Relaxed structures from a DFT study of these cases:
- MoCl5 adsorbed on a full inhibitor layer of 1,3-diisopropylimidazol-2-ylidene (bound by IiPr → IiPr*; 0.9 per nm²) on amorphous Al2O3 with 7.2 OH per nm²
- the reaction O-H* + MoCl5 → O-MoCl4* + HCl at a full inhibitor layer of 1,3-diisopropylimidazol-2-ylidene (bound by IiPr → IiPr*; 0.9 per nm²) on amorphous Al2O3 with 7.2 OH per nm²
- the reaction MoCl5 → MoCl4* + Cl* at a full inhibitor layer of 1,3-diisopropylimidazol-2-ylidene (bound by IiPr → IiPr*; 0.9 per nm²) on amorphous Al2O3 with 7.2 OH per nm²

They can include metastable forms and reference structures, such as a clean host or a free molecule. Learned potentials proposed many of the starting structures, and made any amorphous part.

A slab (Al36C9Cl5H30MoN2O61, net moment 1 μB), relaxed in r2SCAN+rVV10 with the first 52 atoms held:
144
Lattice="10.3634 0 0 -0.0736 10.699 0 0 0 27.5" pbc="T T F"
H 0.559 4.656 6
H 9.607 0.713 6.199
H 5.632 10.403 6.731
O 0.467 5.129 6.829
O 9.748 10.666 6.761
H 9.216 6.821 7.071
O 5.081 10.394 7.52
H 5.85 3.325 7.611
H 1.074 0.032 7.696
O 8.667 6.339 7.703
O 9.895 2.857 7.856
O 7.309 9.059 7.923
O 7.394 1.112 8.008
O 5.21 2.731 8.013
O 2.407 3.369 8.13
Al 9.449 4.684 8.081
Al 1.776 5.05 8.104
O 2.843 6.349 8.106
Al 8.641 10.293 8.097
O 1.708 0.529 8.281
Al 1.059 2.227 8.485
Al 5.694 1.061 8.626
O 7.882 4.029 8.639
O 9.609 8.793 8.656
Al 8.473 2.212 8.85
Al 5.698 9.097 8.78
Al 8.071 7.672 8.858
O 3.776 9.044 9.201
Al 3.864 3.176 9.336
O 0.419 4.942 9.326
O 9.387 0.712 9.424
Al 3.141 7.388 9.432
O 4.031 1.361 9.509
O 6.329 7.542 9.528
Al 2.936 10.63 9.5
O 5.972 10.427 9.972
Al 6.879 4.149 10.114
O 0.801 2.328 10.245
O 5.134 4.168 10.174
Al 10.305 8.272 10.16
O 1.593 7.613 10.329
O 9.011 7.104 10.36
O 7.605 2.534 10.503
O 2.728 4.054 10.619
Al 0.226 0.58 10.739
O 4.096 6.629 10.674
Al 0.954 4.024 10.781
O 1.936 10.629 10.955
O 7.274 5.504 11.122
Al 5.875 6.843 11.183
O 9.971 9.604 11.252
Al 4.009 4.947 11.604
Al 5.917 10.11 11.649
Al 8.891 5.939 11.688
O 10.032 4.53 11.943
Al 8.029 1.82 12.088
Al 1.979 7.273 12.08
O 9.754 1.35 12.174
O 6.379 8.416 12.191
O 4.4 10.518 12.482
O 6.906 0.563 12.579
O 2.454 5.645 12.553
O 5.241 5.971 12.633
O 0.268 7.457 12.663
Al 2.562 10.384 12.69
O 4.528 3.58 12.789
Al 10.082 9.14 12.909
O 2.742 8.527 13.056
O 2.284 1.454 13.279
O 7.702 3.069 13.311
O 8.616 6.01 13.453
O 0.889 10.234 13.522
Al 0.417 1.22 13.646
Al 3.471 2.599 13.816
Al 6.015 3.325 13.834
Al 9.539 4.445 13.812
Al 7.039 8.362 13.88
Al 5.297 0.206 14.047
O 8.776 8.7 14
Al 2.224 5.354 14.293
Al 5.125 6.095 14.342
O 0.174 2.914 14.369
Al 9.908 7.015 14.416
O 5.035 1.892 14.488
O 0.506 5.491 14.532
H 1.138 3.277 14.659
O 6.533 9.878 14.732
O 9.35 0.857 14.753
O 2.522 3.712 14.764
O 3.468 6.553 14.851
O 6.439 7.101 14.941
Al 2.788 8.32 14.925
O 3.759 10.053 14.863
O 5.968 4.657 15.005
O 0.941 8.024 15.139
O 8.609 4.184 15.447
Al 8.007 10.567 15.439
Al 8.947 2.458 15.507
Al 7.452 5.591 15.738
H 3.606 10.342 15.774
O 8.899 6.751 15.928
O 7.482 1.509 16.062
H 0.805 8.3 16.058
H 8.691 7.565 16.414
H 6.751 1.755 16.656
O 2.792 8.548 16.684
H 4.181 4.428 16.886
O 9.906 2.199 17.119
Cl 8.89 9.546 17.123
H 4.852 6.83 17.199
H 3.564 8.832 17.176
H 2.804 5.459 17.308
H 9.662 4.996 17.473
H -0.021 2.935 17.564
C 3.747 5.044 17.672
H 9.436 1.678 17.814
C 7.097 5.58 17.804
Cl 5.581 10.064 17.932
C 4.645 6.203 18.069
H 9.692 7.37 18.287
Cl 5.618 2.448 18.442
H 3.546 4.408 18.537
C 9.517 5.219 18.532
N 5.969 5.745 18.548
H 0.852 6.539 18.606
N 8.056 5.276 18.734
H 3.104 7.528 18.709
C 10.152 6.566 18.851
O 8.352 1.115 19.101
H 0.789 3.922 19.102
C 3.979 7.052 19.145
C 10.131 4.141 19.429
Mo 6.787 0.696 19.539
H 9.54 3.226 19.461
H 4.65 7.823 19.525
C 6.21 5.514 19.877
H 10.048 6.796 19.914
C 7.522 5.226 19.997
H 3.638 6.432 19.977
H 10.226 4.496 20.456
H 5.448 5.576 20.628
Cl 6.975 9.411 20.725
H 8.101 4.993 20.87
Cl 6.293 1.768 21.512

A slab (Al36C9Cl5H30MoN2O61, net moment 1 μB), relaxed in r2SCAN+rVV10 with the first 52 atoms held:
144
Lattice="10.3634 0 0 -0.0736 10.699 0 0 0 27.5" pbc="T T F"
H 0.559 4.656 6
H 9.607 0.713 6.199
H 5.632 10.403 6.731
O 0.467 5.129 6.829
O 9.748 10.666 6.761
H 9.216 6.821 7.071
O 5.081 10.394 7.52
H 5.85 3.325 7.611
H 1.074 0.032 7.696
O 8.667 6.339 7.703
O 9.895 2.857 7.856
O 7.309 9.059 7.923
O 7.394 1.112 8.008
O 5.21 2.731 8.013
O 2.407 3.369 8.13
Al 9.449 4.684 8.081
Al 1.776 5.05 8.104
O 2.843 6.349 8.106
Al 8.641 10.293 8.097
O 1.708 0.529 8.281
Al 1.059 2.227 8.485
Al 5.694 1.061 8.626
O 7.882 4.029 8.639
O 9.609 8.793 8.656
Al 8.473 2.212 8.85
Al 5.698 9.097 8.78
Al 8.071 7.672 8.858
O 3.776 9.044 9.201
Al 3.864 3.176 9.336
O 0.419 4.942 9.326
O 9.387 0.712 9.424
Al 3.141 7.388 9.432
O 4.031 1.361 9.509
O 6.329 7.542 9.528
Al 2.936 10.63 9.5
O 5.972 10.427 9.972
Al 6.879 4.149 10.114
O 0.801 2.328 10.245
O 5.134 4.168 10.174
Al 10.305 8.272 10.16
O 1.593 7.613 10.329
O 9.011 7.104 10.36
O 7.605 2.534 10.503
O 2.728 4.054 10.619
Al 0.226 0.58 10.739
O 4.096 6.629 10.674
Al 0.954 4.024 10.781
O 1.936 10.629 10.955
O 7.274 5.504 11.122
Al 5.875 6.843 11.183
O 9.971 9.604 11.252
Al 4.009 4.947 11.604
Al 8.882 5.951 11.689
Al 5.938 10.103 11.665
O 10.041 4.568 11.948
O 9.79 1.372 12.143
Al 8.063 1.781 12.066
Al 1.969 7.291 12.1
O 6.378 8.381 12.178
O 7.067 0.449 12.525
O 2.444 5.654 12.55
O 4.421 10.492 12.535
O 5.238 5.959 12.629
O 0.264 7.515 12.721
Al 2.555 10.365 12.691
O 4.544 3.56 12.766
Al 10.046 9.19 12.918
O 2.75 8.518 13.091
O 2.292 1.444 13.244
O 7.707 2.928 13.404
O 8.655 6.072 13.459
O 0.888 10.245 13.515
Al 0.444 1.246 13.613
Al 3.465 2.59 13.781
Al 5.998 3.257 13.835
Al 9.635 4.522 13.823
Al 6.998 8.327 13.866
O 8.713 8.85 14.044
Al 5.168 0.123 14.17
O 0.182 2.956 14.258
Al 2.258 5.345 14.292
Al 5.128 6.047 14.338
O 4.995 1.849 14.455
Al 9.952 7.055 14.464
H 1.107 3.274 14.632
O 0.554 5.546 14.574
O 9.356 0.876 14.659
O 2.546 3.707 14.733
O 6.444 9.809 14.727
O 3.487 6.527 14.859
O 6.446 7.051 14.932
O 3.641 10.032 14.948
O 5.98 4.61 14.978
Al 2.793 8.291 14.988
O 0.939 8.083 15.204
Al 8.042 10.478 15.224
Al 8.749 2.464 15.267
O 8.628 4.227 15.385
Al 7.458 5.586 15.716
O 7.368 1.42 15.844
O 8.883 6.805 15.932
H 3.533 10.318 15.873
H 0.819 8.323 16.135
H 6.61 1.533 16.434
H 8.69 7.595 16.457
H 4.453 3.884 16.783
O 2.852 8.406 16.756
O 9.753 2.202 16.913
Cl 8.953 9.732 17.082
H 2.908 4.607 17.225
H 4.713 6.352 17.169
H 3.648 8.632 17.245
H 9.642 1.291 17.252
H 9.704 5.069 17.414
Cl 4.563 1.025 17.512
C 3.914 4.384 17.584
H 9.613 2.802 17.656
C 7.105 5.407 17.768
C 4.593 5.669 18.014
Cl 5.874 8.994 18.336
H 3.838 3.697 18.43
H 9.375 7.4 18.432
C 9.542 5.235 18.48
N 5.961 5.392 18.501
H 0.672 6.798 18.486
H 2.908 6.817 18.601
N 8.084 5.137 18.687
O 7.386 1.233 18.946
H 0.916 4.023 18.916
C 10.022 6.635 18.854
C 3.771 6.368 19.089
C 10.276 4.181 19.313
Mo 5.993 0.419 19.357
H 9.75 3.221 19.358
H 4.328 7.164 19.58
C 6.213 5.108 19.818
H 3.42 5.655 19.838
C 7.55 4.955 19.939
H 10.022 6.763 19.938
H 0.022 4.504 20.349
Cl 4.658 1.846 20.614
H 5.436 5.033 20.555
H 8.149 4.737 20.803
Cl 6.463 10.011 21.315

A slab (Al36C9H30N2O61), relaxed in r2SCAN+rVV10 with the first 52 atoms held:
138
Lattice="10.3634 0 0 -0.0736 10.699 0 0 0 27.5" pbc="T T F"
H 0.559 4.656 6
H 9.607 0.713 6.199
H 5.632 10.403 6.731
O 0.467 5.129 6.829
O 9.748 10.666 6.761
H 9.216 6.821 7.071
O 5.081 10.394 7.52
H 5.85 3.325 7.611
H 1.074 0.032 7.696
O 8.667 6.339 7.703
O 9.895 2.857 7.856
O 7.309 9.059 7.923
O 7.394 1.112 8.008
O 5.21 2.731 8.013
O 2.407 3.369 8.13
Al 9.449 4.684 8.081
Al 1.776 5.05 8.104
O 2.843 6.349 8.106
Al 8.641 10.293 8.097
O 1.708 0.529 8.281
Al 1.059 2.227 8.485
Al 5.694 1.061 8.626
O 7.882 4.029 8.639
O 9.609 8.793 8.656
Al 8.473 2.212 8.85
Al 5.698 9.097 8.78
Al 8.071 7.672 8.858
O 3.776 9.044 9.201
Al 3.864 3.176 9.336
O 0.419 4.942 9.326
O 9.387 0.712 9.424
Al 3.141 7.388 9.432
O 4.031 1.361 9.509
O 6.329 7.542 9.528
Al 2.936 10.63 9.5
O 5.972 10.427 9.972
Al 6.879 4.149 10.114
O 0.801 2.328 10.245
O 5.134 4.168 10.174
Al 10.305 8.272 10.16
O 1.593 7.613 10.329
O 9.011 7.104 10.36
O 7.605 2.534 10.503
O 2.728 4.054 10.619
Al 0.226 0.58 10.739
O 4.096 6.629 10.674
Al 0.954 4.024 10.781
O 1.936 10.629 10.955
O 7.274 5.504 11.122
Al 5.875 6.843 11.183
O 9.971 9.604 11.252
Al 4.009 4.947 11.604
Al 5.91 10.121 11.648
Al 8.889 5.934 11.7
O 10.032 4.528 11.934
Al 8.034 1.831 12.087
Al 1.987 7.265 12.075
O 9.749 1.319 12.213
O 6.37 8.438 12.213
O 4.397 10.535 12.495
O 6.885 0.589 12.582
O 2.474 5.648 12.563
O 5.242 5.969 12.624
O 0.276 7.439 12.655
Al 2.562 10.39 12.682
O 4.547 3.559 12.764
Al 10.09 9.127 12.9
O 2.75 8.527 13.048
O 7.713 3.14 13.227
O 2.311 1.433 13.329
O 8.604 5.968 13.48
O 0.895 10.217 13.525
Al 0.416 1.199 13.697
Al 3.502 2.6 13.824
Al 6.047 3.344 13.789
Al 9.513 4.374 13.803
Al 7.055 8.423 13.905
Al 5.344 0.227 14.036
O 8.8 8.651 13.967
O 0.221 2.911 14.336
Al 2.227 5.349 14.299
Al 5.15 6.114 14.325
Al 9.913 6.994 14.397
O 5.084 1.909 14.506
O 0.504 5.47 14.518
H 1.132 3.272 14.649
O 2.616 3.739 14.788
O 6.599 9.955 14.77
O 9.456 0.864 14.944
O 3.492 6.549 14.875
O 6.448 7.131 14.934
Al 2.823 8.312 14.903
O 3.861 9.984 14.892
O 6.005 4.675 14.962
O 0.98 8.002 15.138
O 8.644 4.147 15.445
Al 7.525 5.582 15.639
Al 8.042 10.621 15.588
Al 9.192 2.491 15.817
O 8.903 6.815 15.933
H 3.798 10.091 15.855
H 0.9 8.093 16.096
O 7.604 1.554 16.264
H 8.634 7.683 16.298
O 2.885 8.563 16.699
H 6.842 1.835 16.769
H 4.695 5.545 16.814
O 8.431 9.454 16.825
H 4.839 3.109 16.937
O 10.188 2.502 17.236
H 3.174 3.595 17.202
H 3.547 8.057 17.168
H 0.421 1.766 17.372
H 9.774 5.302 17.496
H 9.09 9.724 17.468
C 4.177 3.633 17.629
C 7.133 5.361 17.708
C 4.618 5.079 17.791
H 2.723 6.034 18.067
H 9.207 7.641 18.325
N 5.968 5.138 18.374
C 9.543 5.508 18.539
H 4.173 3.125 18.597
C 3.641 5.885 18.635
H 0.527 7.192 18.642
N 8.086 5.272 18.682
H 4.048 6.863 18.898
C 9.849 6.962 18.881
H 1.014 4.608 19.143
H 10.005 3.53 19.287
C 10.328 4.558 19.432
H 3.379 5.365 19.56
C 6.186 4.919 19.714
C 7.521 5.011 19.906
H 9.7 7.14 19.95
H 5.39 4.718 20.407
H 10.262 4.844 20.486
H 8.104 4.902 20.801

A slab (Al36C9Cl5H30MoN2O61, net moment 1 μB), relaxed in r2SCAN+rVV10 with the first 52 atoms held:
144
Lattice="10.3634 0 0 -0.0736 10.699 0 0 0 27.5" pbc="T T F"
H 0.559 4.656 6
H 9.607 0.713 6.199
H 5.632 10.403 6.731
O 0.467 5.129 6.829
O 9.748 10.666 6.761
H 9.216 6.821 7.071
O 5.081 10.394 7.52
H 5.85 3.325 7.611
H 1.074 0.032 7.696
O 8.667 6.339 7.703
O 9.895 2.857 7.856
O 7.309 9.059 7.923
O 7.394 1.112 8.008
O 5.21 2.731 8.013
O 2.407 3.369 8.13
Al 9.449 4.684 8.081
Al 1.776 5.05 8.104
O 2.843 6.349 8.106
Al 8.641 10.293 8.097
O 1.708 0.529 8.281
Al 1.059 2.227 8.485
Al 5.694 1.061 8.626
O 7.882 4.029 8.639
O 9.609 8.793 8.656
Al 8.473 2.212 8.85
Al 5.698 9.097 8.78
Al 8.071 7.672 8.858
O 3.776 9.044 9.201
Al 3.864 3.176 9.336
O 0.419 4.942 9.326
O 9.387 0.712 9.424
Al 3.141 7.388 9.432
O 4.031 1.361 9.509
O 6.329 7.542 9.528
Al 2.936 10.63 9.5
O 5.972 10.427 9.972
Al 6.879 4.149 10.114
O 0.801 2.328 10.245
O 5.134 4.168 10.174
Al 10.305 8.272 10.16
O 1.593 7.613 10.329
O 9.011 7.104 10.36
O 7.605 2.534 10.503
O 2.728 4.054 10.619
Al 0.226 0.58 10.739
O 4.096 6.629 10.674
Al 0.954 4.024 10.781
O 1.936 10.629 10.955
O 7.274 5.504 11.122
Al 5.875 6.843 11.183
O 9.971 9.604 11.252
Al 4.009 4.947 11.604
Al 5.922 10.11 11.647
Al 8.886 5.926 11.698
O 10.049 4.541 11.939
Al 1.988 7.247 12.048
Al 8.039 1.841 12.095
O 9.756 1.316 12.221
O 6.403 8.44 12.218
O 4.42 10.534 12.516
O 6.886 0.59 12.582
O 2.487 5.651 12.581
O 5.234 5.988 12.63
O 0.32 7.471 12.694
Al 2.579 10.432 12.67
O 4.548 3.568 12.764
O 2.774 8.541 12.941
Al 10.114 9.15 12.903
O 7.693 3.148 13.212
O 2.328 1.456 13.333
O 8.643 6.003 13.467
O 0.922 10.235 13.535
Al 0.419 1.221 13.724
Al 6.047 3.366 13.795
Al 9.543 4.411 13.831
Al 3.514 2.621 13.851
Al 7.094 8.433 13.921
Al 5.429 0.263 14.008
O 8.846 8.676 14.002
O 0.248 2.946 14.329
Al 2.251 5.366 14.325
Al 5.174 6.144 14.334
Al 9.924 7.024 14.427
O 5.089 1.909 14.499
O 0.536 5.522 14.548
H 1.134 3.288 14.684
Al 2.833 8.324 14.716
O 2.673 3.78 14.823
O 6.625 9.967 14.767
O 9.439 0.906 14.945
O 3.497 6.64 14.872
O 6.468 7.151 14.936
O 3.775 9.879 14.926
O 6.008 4.7 14.957
O 1.091 8.074 15.228
O 8.629 4.156 15.42
Al 8.073 10.613 15.639
Al 7.523 5.58 15.706
H 3.482 10.417 15.685
Al 9.156 2.508 15.873
O 8.916 6.817 15.942
H 0.808 8.52 16.036
O 7.609 1.523 16.327
H 8.665 7.68 16.344
H 4.549 5.485 16.772
O 8.572 9.404 16.785
H 5.499 3.218 16.931
H 6.929 1.7 16.981
Cl 2.294 0.751 17.066
H 3.75 3.137 17.105
O 10.125 2.676 17.274
O 2.97 8.445 17.254
C 4.665 3.495 17.574
H 9.658 5.231 17.635
H 0.208 1.924 17.664
C 4.603 5.002 17.744
C 7.068 5.501 17.734
H 8.349 9.51 17.716
H 2.498 5.175 17.938
Cl 5.28 0.03 17.961
H 9.749 7.686 18.218
N 5.861 5.466 18.367
Mo 3.161 9.692 18.365
H 4.774 3.011 18.548
C 3.378 5.402 18.543
C 9.449 5.571 18.647
N 7.969 5.664 18.742
H 3.372 6.462 18.788
H 0.817 6.824 18.791
C 10.099 6.92 18.906
H 0.627 4.309 19.421
H 9.395 3.592 19.533
H 3.293 4.823 19.466
C 9.945 4.524 19.637
C 6.009 5.625 19.723
Cl 1.3 9.925 19.697
H 9.906 7.261 19.925
C 7.335 5.758 19.956
H 6.479 9.223 20.011
Cl 7.758 9.428 20.126
Cl 4.23 8.682 20.194
H 5.175 5.643 20.399
H 9.878 4.884 20.666
H 7.869 5.911 20.876

A slab (Al36C9Cl4H29MoN2O61, net moment 1 μB), relaxed in r2SCAN+rVV10 with the first 52 atoms held:
142
Lattice="10.3634 0 0 -0.0736 10.699 0 0 0 27.5" pbc="T T F"
H 0.559 4.656 6
H 9.607 0.713 6.199
H 5.632 10.403 6.731
O 0.467 5.129 6.829
O 9.748 10.666 6.761
H 9.216 6.821 7.071
O 5.081 10.394 7.52
H 5.85 3.325 7.611
H 1.074 0.032 7.696
O 8.667 6.339 7.703
O 9.895 2.857 7.856
O 7.309 9.059 7.923
O 7.394 1.112 8.008
O 5.21 2.731 8.013
O 2.407 3.369 8.13
Al 9.449 4.684 8.081
Al 1.776 5.05 8.104
O 2.843 6.349 8.106
Al 8.641 10.293 8.097
O 1.708 0.529 8.281
Al 1.059 2.227 8.485
Al 5.694 1.061 8.626
O 7.882 4.029 8.639
O 9.609 8.793 8.656
Al 8.473 2.212 8.85
Al 5.698 9.097 8.78
Al 8.071 7.672 8.858
O 3.776 9.044 9.201
Al 3.864 3.176 9.336
O 0.419 4.942 9.326
O 9.387 0.712 9.424
Al 3.141 7.388 9.432
O 4.031 1.361 9.509
O 6.329 7.542 9.528
Al 2.936 10.63 9.5
O 5.972 10.427 9.972
Al 6.879 4.149 10.114
O 0.801 2.328 10.245
O 5.134 4.168 10.174
Al 10.305 8.272 10.16
O 1.593 7.613 10.329
O 9.011 7.104 10.36
O 7.605 2.534 10.503
O 2.728 4.054 10.619
Al 0.226 0.58 10.739
O 4.096 6.629 10.674
Al 0.954 4.024 10.781
O 1.936 10.629 10.955
O 7.274 5.504 11.122
Al 5.875 6.843 11.183
O 9.971 9.604 11.252
Al 4.009 4.947 11.604
Al 5.922 10.109 11.645
Al 8.888 5.928 11.699
O 10.048 4.54 11.942
Al 8.038 1.837 12.094
Al 1.987 7.25 12.052
O 9.756 1.319 12.22
O 6.399 8.437 12.215
O 4.419 10.532 12.507
O 6.89 0.581 12.586
O 2.488 5.653 12.581
O 5.232 5.988 12.63
O 0.309 7.463 12.683
Al 2.578 10.429 12.67
O 4.549 3.565 12.763
Al 10.114 9.147 12.903
O 2.764 8.542 12.96
O 7.694 3.143 13.214
O 2.328 1.455 13.332
O 8.637 5.996 13.471
O 0.917 10.238 13.537
Al 0.42 1.226 13.721
Al 3.515 2.618 13.85
Al 6.046 3.359 13.792
Al 9.541 4.404 13.829
Al 7.089 8.424 13.914
Al 5.423 0.251 14.007
O 8.839 8.675 13.996
O 0.251 2.947 14.334
Al 2.249 5.366 14.324
Al 5.167 6.142 14.332
Al 9.92 7.018 14.422
O 5.09 1.902 14.497
O 0.534 5.518 14.548
H 1.139 3.292 14.683
Al 2.825 8.331 14.747
O 2.678 3.782 14.822
O 6.624 9.954 14.773
O 9.436 0.918 14.938
O 3.491 6.641 14.879
O 6.467 7.145 14.933
O 3.801 9.885 14.911
O 6.003 4.695 14.952
O 1.059 8.075 15.203
O 8.624 4.152 15.424
Al 8.077 10.609 15.616
Al 7.516 5.577 15.692
H 3.53 10.429 15.674
Al 9.14 2.505 15.879
O 8.914 6.808 15.942
H 0.755 8.548 15.987
O 7.593 1.504 16.322
H 8.669 7.663 16.356
H 4.548 5.465 16.707
O 8.608 9.42 16.773
Cl 2.379 0.898 16.944
H 6.897 1.662 16.964
H 5.518 3.224 16.976
H 3.765 3.138 17.081
O 2.875 8.539 17.122
O 10.079 2.655 17.305
H 0.224 1.919 17.649
C 4.657 3.511 17.578
C 4.579 5.021 17.697
H 9.625 5.237 17.665
C 7.038 5.514 17.721
H 8.866 9.708 17.651
H 2.468 5.172 17.83
H 9.714 7.677 18.217
Cl 5.113 10.642 18.18
N 5.819 5.512 18.331
Mo 2.968 9.752 18.293
C 3.33 5.448 18.442
H 4.73 3.054 18.568
H 3.305 6.521 18.619
C 9.399 5.58 18.674
N 7.921 5.685 18.742
H 0.763 6.841 18.866
C 10.042 6.931 18.937
Cl 0.904 10.077 19.312
H 3.228 4.927 19.397
H 9.337 3.599 19.549
H 0.566 4.33 19.486
C 9.877 4.535 19.674
C 5.942 5.703 19.684
C 7.265 5.82 19.942
H 9.81 7.293 19.941
Cl 3.633 8.684 20.236
H 5.093 5.753 20.341
H 9.777 4.89 20.702
H 7.784 5.977 20.87
